Relaxed crystal structures

In3AsS6 (P-1), relaxed in r2SCAN+rVV10:
{"group": "P-1", "cell": {"a": 3.823, "b": 11.299, "c": 12.147, "alpha": 109.39, "beta": 88.41, "gamma": 112.33}, "sites": [["In", "2i", -0.0884, 0.1311, 0.1296], ["In", "2i", -0.1321, 0.5812, 0.2528], ["In", "2i", 0.3766, 0.6766, 0.6126], ["As", "2i", 0.3077, 0.1483, 0.7661], ["S", "2i", -0.0624, 0.1591, 0.3521], ["S", "2i", 0.2913, 0.542, 0.3954], ["S", "2i", 0.1931, 0.9413, 0.0965], ["S", "2i", 0.5706, 0.3789, 0.8776], ["S", "2i", 0.0839, 0.8414, 0.3622], ["S", "2i", 0.398, 0.687, 0.832]]}

In3SbS6 (P21/m), relaxed in r2SCAN+rVV10:
{"group": "P2_1/m", "cell": {"a": 10.828, "b": 3.841, "c": 12.718, "beta": 114.07}, "sites": [["In", "2e", 0.0656, 0.25, 0.2672], ["In", "2e", 0.3853, 0.25, 0.8703], ["In", "2e", 0.8085, 0.25, 0.3894], ["Sb", "2e", 0.6635, 0.25, 0.7649], ["S", "2e", 0.3343, 0.25, 0.369], ["S", "2e", 0.3526, 0.25, 0.6507], ["S", "2e", 0.4335, 0.25, 0.0866], ["S", "2e", 0.799, 0.25, 0.1854], ["S", "2e", 0.9178, 0.25, 0.8639], ["S", "2e", 0.9602, 0.25, 0.597]]}

In3AsTe6 (P-1), relaxed in r2SCAN+rVV10:
{"group": "P-1", "cell": {"a": 4.25, "b": 11.962, "c": 14.66, "alpha": 112.53, "beta": 92.36, "gamma": 101.7}, "sites": [["In", "2i", 0.0448, 0.1949, 0.1022], ["In", "2i", 0.2788, 0.745, 0.3005], ["In", "2i", 0.3606, 0.5749, 0.6833], ["As", "2i", 0.1002, 0.0344, 0.76], ["Te", "2i", 0.0382, 0.2461, 0.3138], ["Te", "2i", 0.2553, 0.6074, 0.4165], ["Te", "2i", 0.2888, 0.9673, 0.0958], ["Te", "2i", 0.2643, 0.2962, 0.8366], ["Te", "2i", 0.3566, 1.0034, 0.388], ["Te", "2i", 0.3769, 0.6314, 0.8898]]}

In3SbSe6 (C2/m), relaxed in r2SCAN+rVV10:
{"group": "C2/m", "cell": {"a": 22.82, "b": 3.987, "c": 14.039, "beta": 119.27}, "sites": [["In", "4i", 0.0614, 0, 0.2594], ["In", "4i", 0.239, 0, 0.123], ["In", "4i", 0.2452, 0, 0.6431], ["Sb", "4i", 0.4234, 0, 0.2503], ["Se", "4i", 0.0056, 0, 0.3854], ["Se", "4i", 0.1768, 0, 0.8984], ["Se", "4i", 0.1861, 0, 0.4015], ["Se", "4i", 0.3331, 0, 0.8567], ["Se", "4i", 0.3338, 0, 0.3515], ["Se", "4i", 0.4955, 0, 0.1324]]}

In3SbSe6 (P-1), relaxed in r2SCAN+rVV10:
{"group": "P-1", "cell": {"a": 4.08, "b": 11.764, "c": 12.804, "alpha": 109.16, "beta": 98.57, "gamma": 90.43}, "sites": [["In", "2i", 0.0808, 0.1512, 0.1454], ["In", "2i", 0.1556, 0.6674, 0.2817], ["In", "2i", 0.3097, 0.6523, 0.6206], ["Sb", "2i", 0.3312, 0.075, 0.7315], ["Se", "2i", 0.0668, 0.9192, 0.1002], ["Se", "2i", 0.1838, 0.1977, 0.3758], ["Se", "2i", 0.202, 0.5229, 0.3926], ["Se", "2i", 0.2125, 0.8878, 0.4083], ["Se", "2i", 0.4042, 0.3178, 0.8459], ["Se", "2i", 0.4139, 0.7068, 0.8478]]}
